Relaxed point defects in Y2Ir2Si (C2/c)

Each is one defect in a periodic cell, named by the atoms that it adds and removes. Nearby atoms may have rearranged, and its site needn't be the most stable one. Unless it was free, the lattice is the bulk crystal's, which may come from another functional.

One interstitial S atom (Ir32SSi16Y32), relaxed in r2SCAN with the lattice free:
81
Lattice="1.5209 11.0415 -7.405 3.1402 -0.0328 -14.8393 -11.3029 0.0602 7.4486" pbc="T T T"
Ir 2.692 8.945 -18.746
Ir 0.176 10.243 -18.542
Si 3.501 7.6 -16.761
Si -1.376 10.5 -16.682
Y 1.991 10.18 -16.354
Y 1.911 4.745 -15.932
Ir 1.881 1.961 -14.851
Ir 1.919 7.429 -14.898
Ir -2.983 10.256 -14.868
Ir -0.518 6.261 -14.785
S 1.522 10.987 -14.026
Y -0.555 3.49 -13.732
Y -0.397 9.038 -13.733
Si -2.156 6.089 -12.994
Si -6.911 8.897 -12.997
Y -3.798 3.486 -12.257
Y -3.7 8.998 -12.268
Y 1.092 0.721 -12.238
Y 1.084 6.229 -12.238
Ir 1.114 3.491 -11.224
Ir -3.764 6.269 -11.178
Ir -1.304 4.762 -11.102
Ir -6.145 7.534 -11.101
Ir 1.078 8.964 -11.123
Ir -1.343 10.253 -11.015
Y -6.114 10.265 -10.079
Y -1.331 2.045 -9.984
Y -6.167 4.783 -10.009
Y -1.316 7.524 -10.003
Si 1.873 2.14 -9.303
Si -2.938 4.96 -9.275
Si -2.992 10.476 -9.229
Y 0.314 4.795 -8.59
Y -4.535 2.016 -8.519
Y -4.574 7.522 -8.521
Y 0.299 10.296 -8.482
Ir 0.283 2.144 -7.461
Ir -2.155 0.828 -7.366
Ir -4.557 4.781 -7.449
Ir -2.099 6.306 -7.373
Ir 0.297 7.543 -7.447
Ir -6.932 8.958 -7.402
Ir -4.617 10.281 -7.436
Ir -6.934 3.505 -7.329
Y -2.08 3.532 -6.362
Y -6.925 0.749 -6.252
Y -6.934 6.235 -6.259
Y -2.156 9.042 -6.318
Si -3.724 6.093 -5.55
Si -3.702 0.554 -5.539
Si -8.551 3.339 -5.535
Si 1.153 3.376 -5.537
Si -8.504 8.71 -5.504
Y -5.322 3.506 -4.795
Y -0.456 6.264 -4.842
Y -5.368 9.001 -4.805
Y -0.595 0.846 -4.37
Ir -5.315 0.76 -3.73
Ir -0.478 3.579 -3.717
Ir -2.856 4.76 -3.669
Ir -5.342 6.245 -3.707
Ir -7.737 2.012 -3.628
Ir -7.744 7.479 -3.573
Y -7.731 4.758 -2.56
Y -2.865 7.493 -2.63
Y -7.749 10.292 -2.578
Y -3.019 2.068 -2.454
Si -4.468 4.917 -1.824
Si -9.374 7.718 -1.796
Y -6.057 7.54 -1.067
Y -6.219 1.976 -1.037
Ir -8.545 3.523 0.049
Ir -6.121 4.755 -0.036
Ir -8.485 9.066 0.031
Ir -3.663 0.766 0.07
Y -8.524 6.291 1.111
Y -8.641 0.676 1.191
Si -5.326 0.602 1.845
Ir -6.936 0.768 3.65
Ir -9.299 2.075 3.791
Si -10.919 2.247 5.631
